Relaxed surfaces of InSi17Ta36C18 (R3m)

Miller indices refer to the conventional cell with roughly a = 9.6 Å, c = 37.1 Å. A slab's termination, or an adsorbate's site, needn't be the most stable one. Unless it was free, the lattice is the bulk crystal's, which may come from another functional.

A (10-11) slab (36 C, 2 In, 34 Si and 72 Ta atoms), relaxed in r2SCAN with the first 75 atoms held:
144
Lattice="9.6343 0 0 -4.8171 12.6831 0 0 0 32.1405" pbc="T T F"
Ta -1.625 11.25 11.942
Ta 1.625 11.25 11.942
Ta 4.817 11.141 12.039
Si 1.541 0.61 12.442
Si 4.817 0.611 12.444
Si 8.093 0.61 12.442
C 3.219 3.822 12.668
C 6.415 3.822 12.668
C 0 3.874 12.687
Si -1.59 7.063 12.904
Si 1.59 7.063 12.904
Si 4.817 7.055 12.896
Ta -3.196 9.083 13.396
Ta 0 9.13 13.38
Ta 3.196 9.083 13.396
Ta 1.607 2.875 13.835
Ta 8.028 2.875 13.835
Ta 4.817 2.863 13.86
C -1.602 10.488 14.023
C 1.602 10.488 14.023
C 4.817 10.44 14.065
Ta 0 5.407 14.217
Ta 3.209 5.425 14.195
Ta 6.425 5.425 14.195
Ta -3.214 11.84 14.672
Ta 3.214 11.84 14.672
Ta 0 11.867 14.688
Si 0 1.219 15.158
Si 3.181 1.232 15.213
Si 6.453 1.232 15.213
C -1.583 4.475 15.363
C 1.583 4.475 15.363
C 4.817 4.481 15.364
Si 0 7.666 15.59
Si 3.196 7.652 15.604
Si 6.438 7.652 15.604
Ta -1.603 9.688 16.089
Ta 1.603 9.688 16.089
Ta 4.817 9.691 16.104
Ta 3.162 3.584 16.498
Ta 6.472 3.584 16.498
Ta 0 3.485 16.55
C -3.236 11.041 16.736
C 0 11.048 16.739
C 3.236 11.041 16.736
Ta -1.59 6.04 16.932
Ta 1.59 6.04 16.932
Ta 4.817 6.055 16.922
Ta -1.658 12.341 17.378
Ta 1.658 12.341 17.378
Ta 4.817 12.449 17.382
Si 1.64 1.818 17.818
Si 7.994 1.818 17.818
In 4.817 1.829 17.871
C 0 5.045 18.108
C 3.203 5.095 18.093
C 6.432 5.095 18.093
Si -1.606 8.274 18.323
Si 1.606 8.274 18.323
Si 4.817 8.267 18.343
Ta -3.224 10.304 18.828
Ta 0 10.296 18.819
Ta 3.224 10.304 18.828
Ta 1.624 4.076 19.256
Ta 8.01 4.076 19.256
Ta 4.817 4.212 19.294
C -1.614 11.661 19.467
C 1.614 11.661 19.467
C 4.817 11.709 19.456
Ta 0 6.613 19.647
Ta 3.197 6.651 19.649
Ta 6.437 6.651 19.649
Ta 1.625 0.397 20.082
Ta 8.009 0.397 20.082
Ta 4.817 0.288 20.18
Si -1.599 5.788 7.513
Si 1.599 5.788 7.513
Si 4.817 5.788 7.514
Ta 0 7.788 8.136
Ta 3.211 7.781 8.141
Ta 6.424 7.781 8.141
C -1.603 9.192 8.554
C 1.603 9.192 8.554
C 4.817 9.184 8.552
Ta 0 4.264 8.939
Ta 3.215 4.275 8.955
Ta 6.419 4.275 8.955
In 0 0.199 9.279
Ta -3.181 10.465 9.283
Ta 0 10.508 9.289
Ta 3.181 10.465 9.283
Si -1.619 12.619 9.543
Si 1.619 12.619 9.543
C 1.62 3.219 9.94
C 4.817 3.182 9.931
C 8.014 3.219 9.94
Si 0 6.423 10.247
Si 3.219 6.432 10.255
Si 6.416 6.432 10.255
Ta -1.598 8.439 10.736
Ta 1.598 8.439 10.736
Ta 4.817 8.433 10.73
Ta 3.202 2.223 11.073
Ta 6.433 2.223 11.073
Ta 0 2.354 11.132
C -3.201 9.833 11.328
C 3.201 9.833 11.328
C 0 9.873 11.321
Ta -1.623 4.833 11.551
Ta 1.623 4.833 11.551
Ta 4.817 4.798 11.557
Si 0 2.444 20.546
Si 3.286 2.451 20.568
Si 6.348 2.451 20.568
C -1.604 5.616 20.805
C 1.604 5.616 20.805
C 4.817 5.682 20.835
Si -3.22 8.936 21.197
Si 0 8.923 21.184
Si 3.22 8.936 21.197
Ta -1.612 11.025 21.526
Ta 1.612 11.025 21.526
Ta 4.817 11.06 21.497
Ta 0 4.592 21.958
Ta 3.215 4.611 21.963
Ta 6.419 4.611 21.963
Ta -1.603 7.128 22.311
Ta 1.603 7.128 22.311
Ta 4.817 7.144 22.332
C -3.216 12.339 22.259
C 3.216 12.339 22.259
C 0 12.278 22.361
Ta 3.225 1.032 22.639
Ta 6.409 1.032 22.639
Ta 0 1.07 22.615
C 0 6.278 23.535
C 3.209 6.293 23.553
C 6.425 6.293 23.553
Si 1.638 2.947 23.671
Si 4.817 2.948 23.682
Si 7.997 2.947 23.671
Ta -1.606 5.28 24.489
Ta 1.606 5.28 24.489
Ta 4.817 5.283 24.497

A (01-12) slab (36 C, 2 In, 34 Si and 72 Ta atoms), relaxed in r2SCAN with the first 54 atoms held:
144
Lattice="9.6343 0 0 0 13.5671 0 0 0 30.2628" pbc="T T F"
Ta 0 0.508 12.525
Ta 3.214 0.515 12.511
Ta 6.42 0.515 12.511
Ta 1.604 3.086 12.67
Ta 4.817 3.099 12.698
Ta 8.031 3.086 12.67
Ta 1.62 9.516 13.537
Ta 4.817 9.487 13.512
Ta 8.015 9.516 13.537
Si 0 11.593 13.462
Si 3.211 11.61 13.45
Si 6.423 11.61 13.45
C 1.581 1.208 13.841
C 4.817 1.212 13.848
C 8.053 1.208 13.841
C 3.219 8.021 13.865
C 6.415 8.021 13.865
C 0 8.051 13.912
Ta 4.817 6.538 14.244
Ta 1.607 6.563 14.23
Ta 8.028 6.563 14.23
Si 0 4.445 14.295
Si 3.181 4.422 14.348
Si 6.453 4.422 14.348
Ta 3.159 1.863 15.135
Ta 6.475 1.863 15.135
Ta 1.593 12.931 15.072
Ta 4.817 12.93 15.06
Ta 8.041 12.931 15.072
Ta 0 1.947 15.203
Ta 3.209 8.387 16.048
Ta 6.425 8.387 16.048
Si 1.59 10.472 15.998
Si 4.817 10.47 15.987
Si 8.044 10.472 15.998
Ta 0 8.36 16.055
C 0 0.111 16.417
C 3.203 0.066 16.398
C 6.431 0.066 16.398
C 1.583 6.926 16.413
C 4.817 6.93 16.418
C 8.051 6.926 16.413
Si 1.64 3.327 16.783
In 4.817 3.304 16.832
Si 7.994 3.327 16.783
Ta 0 5.422 16.768
Ta 3.162 5.532 16.786
Ta 6.472 5.532 16.786
Ta 0 11.84 17.619
Ta 3.196 11.793 17.604
Ta 6.438 11.793 17.604
Ta 1.625 0.832 17.741
Ta 8.009 0.832 17.741
Ta 4.817 0.686 17.754
Ta 0 2.822 7.663
Ta 3.226 2.809 7.665
Ta 6.409 2.809 7.665
Si 3.222 0.349 7.992
Si 6.412 0.349 7.992
Si 0 0.357 7.968
Ta 4.817 11.827 8.644
In 0 6.614 8.71
Ta 1.607 11.836 8.655
Ta 8.027 11.836 8.655
C 1.624 3.534 8.807
C 8.01 3.534 8.807
C 4.817 3.583 8.814
C 0 10.391 8.757
C 3.214 10.386 8.75
C 6.42 10.386 8.75
Si 3.218 6.816 9.052
Si 6.416 6.816 9.052
Ta 1.637 8.994 9.226
Ta 4.817 8.956 9.234
Ta 7.997 8.994 9.226
Ta 1.622 1.6 10.015
Ta 4.817 1.641 10.027
Ta 8.012 1.6 10.015
Ta 3.203 4.267 10.133
Ta 6.431 4.267 10.133
Ta 0 4.14 10.154
Si 1.612 12.761 10.939
Si 4.817 12.777 10.92
Si 8.022 12.761 10.939
Ta 0 10.68 11.062
Ta 3.218 10.666 11.063
Ta 6.416 10.666 11.063
C 0 2.332 11.331
C 3.217 2.379 11.336
C 6.418 2.379 11.336
C 4.817 9.148 11.355
C 1.613 9.179 11.361
C 8.022 9.179 11.361
Si 1.548 5.599 11.74
Si 8.087 5.599 11.74
Ta 0 7.73 11.75
Ta 3.196 7.67 11.687
Ta 6.438 7.67 11.687
Si 4.817 5.597 11.758
Si 0 9.349 18.537
Si 3.187 9.333 18.538
Si 6.448 9.333 18.538
Ta 1.587 7.263 18.602
Ta 4.817 7.295 18.618
Ta 8.048 7.263 18.602
C 0 5.757 18.929
C 1.605 12.555 18.95
C 8.029 12.555 18.95
C 3.2 5.816 18.962
C 6.434 5.816 18.962
C 4.817 12.475 18.956
Ta 1.627 4.267 19.196
Ta 8.007 4.267 19.196
Si 0 2.165 19.301
Si 3.296 2.152 19.334
Si 6.338 2.152 19.334
Ta 4.817 4.373 19.354
Ta 4.817 10.643 20.177
Ta 1.593 10.674 20.177
Ta 8.041 10.674 20.177
Ta 0 13.321 20.253
Ta 3.217 13.289 20.251
Ta 6.417 13.289 20.251
Ta 0 5.987 21.05
Ta 3.188 6.03 21.097
Ta 6.446 6.03 21.097
Si 1.516 8.162 21.227
Si 8.119 8.162 21.227
Si 4.817 8.144 21.252
C 1.596 4.565 21.496
C 8.038 4.565 21.496
C 0 11.412 21.5
C 3.213 11.362 21.49
C 6.421 11.362 21.49
Ta 0 3.098 21.574
Ta 3.229 3.144 21.615
Ta 6.405 3.144 21.615
C 4.817 4.627 21.614
Si 1.665 1.046 22.254
Si 4.817 1.042 22.286
Si 7.97 1.046 22.254
Ta 4.817 12.148 22.62
Ta 1.623 12.167 22.623
Ta 8.011 12.167 22.623

A (10-14) slab (36 C, 2 In, 34 Si and 72 Ta atoms), relaxed in r2SCAN with the first 48 atoms held:
144
Lattice="9.6343 0 0 0 16.6399 0 0 0 26.6624" pbc="T T F"
Si 0 3.718 11.628
Ta 3.162 6.436 11.639
Ta 6.472 6.436 11.639
Si 3.181 3.757 11.669
Si 6.453 3.757 11.669
Ta 0 6.375 11.733
Ta 1.604 1.682 12.213
Ta 4.817 1.714 12.213
Ta 8.031 1.682 12.213
C 3.215 0.185 12.308
C 6.419 0.185 12.308
C 0 8.498 12.329
C 3.203 8.534 12.291
C 6.432 8.534 12.291
C 0 0.164 12.368
Ta 1.621 15.293 12.448
Ta 4.817 15.326 12.412
Ta 8.013 15.293 12.448
Ta 0 10.619 12.904
Ta 3.197 10.653 12.887
Ta 6.437 10.653 12.887
Si 0 13.279 13.005
Si 3.227 13.29 13.008
Si 6.407 13.29 13.008
Si 1.64 5.542 13.655
Si 7.994 5.542 13.655
In 4.817 5.578 13.696
Ta 1.624 8.214 13.804
Ta 8.01 8.214 13.804
Ta 4.817 8.352 13.771
Ta 3.159 3.443 14.328
Ta 6.475 3.443 14.328
Ta 0 3.539 14.279
C 1.581 1.995 14.404
C 4.817 2.003 14.403
C 8.053 1.995 14.404
C 1.598 10.348 14.387
C 8.037 10.348 14.387
C 4.817 10.403 14.379
Ta 0 0.508 14.513
Ta 3.214 0.498 14.501
Ta 6.42 0.498 14.501
Ta 1.608 12.494 14.935
Ta 8.026 12.494 14.935
Ta 4.817 12.489 14.962
Si 1.621 15.125 15.074
Si 4.817 15.131 15.056
Si 8.014 15.125 15.074
In 0 0.237 6.974
Si 3.438 0.017 7.403
Si 6.196 0.017 7.403
Ta 0 3.026 7.716
Ta 2.92 2.679 7.878
Ta 6.715 2.679 7.878
C 0 13.092 8.14
C 0 4.968 8.227
C 3.219 13.05 8.16
C 6.416 13.05 8.16
Ta 1.654 14.544 8.182
Ta 4.817 14.546 8.19
Ta 7.98 14.544 8.182
C 3.213 4.741 8.257
C 6.421 4.741 8.257
Si 3.168 9.398 8.476
Si 6.466 9.398 8.476
Si 0 9.472 8.462
Ta 4.817 11.618 8.509
Ta 1.598 11.654 8.51
Ta 8.036 11.654 8.51
Ta 3.216 6.796 8.804
Ta 6.419 6.796 8.804
Ta 0 6.933 8.842
Si 4.817 1.872 9.442
Si 1.389 1.881 9.59
Si 8.245 1.881 9.59
Ta 4.817 4.459 9.646
Ta 1.583 4.543 9.676
Ta 8.051 4.543 9.676
Ta 3.183 16.536 10.128
Ta 6.452 16.536 10.128
C 1.584 6.72 10.194
C 4.817 6.664 10.185
C 8.051 6.72 10.194
C 1.631 14.974 10.278
C 4.817 15.019 10.267
C 8.003 14.974 10.278
Ta 0 16.428 10.25
Ta 0 13.477 10.433
Ta 3.215 13.475 10.447
Ta 6.419 13.475 10.447
Ta 1.595 8.848 10.793
Ta 4.817 8.829 10.759
Ta 8.039 8.848 10.793
Si 1.591 11.437 10.979
Si 4.817 11.424 10.973
Si 8.043 11.437 10.979
Si 0 7.412 15.698
Si 3.299 7.431 15.726
Si 6.335 7.431 15.726
Ta 0 10.031 15.894
Ta 3.213 10.05 15.89
Ta 6.422 10.05 15.89
Ta 1.63 5.37 16.242
Ta 8.005 5.37 16.242
C 0 3.874 16.429
Ta 4.817 5.291 16.426
C 3.207 3.805 16.492
C 6.427 3.805 16.492
C 0 12.164 16.451
C 3.211 12.186 16.467
C 6.423 12.186 16.467
Ta 1.581 2.336 16.584
Ta 4.817 2.273 16.623
Ta 8.053 2.336 16.584
Ta 0 14.327 17.018
Ta 3.201 14.35 17.043
Ta 6.433 14.35 17.043
Si 0 0.293 17.107
Si 3.141 0.305 17.164
Si 6.493 0.305 17.164
Ta 1.605 12.013 17.841
Ta 8.03 12.013 17.841
Ta 4.817 12.032 17.853
Ta 0 7.218 18.147
Ta 3.231 7.18 18.2
Ta 6.403 7.18 18.2
Si 1.655 9.428 18.188
Si 4.817 9.442 18.211
Si 7.979 9.428 18.188
C 1.608 14.029 18.44
C 8.027 14.029 18.44
C 4.817 14.08 18.431
Ta 0 4.291 18.527
C 1.597 5.787 18.524
C 8.037 5.787 18.524
Ta 3.181 4.25 18.588
Ta 6.453 4.25 18.588
C 4.817 5.741 18.647
Ta 4.817 16.155 18.81
Ta 1.492 16.083 18.887
Ta 8.143 16.083 18.887
Si 1.364 2.177 19.353
Si 4.817 2.205 19.35
Si 8.27 2.177 19.353
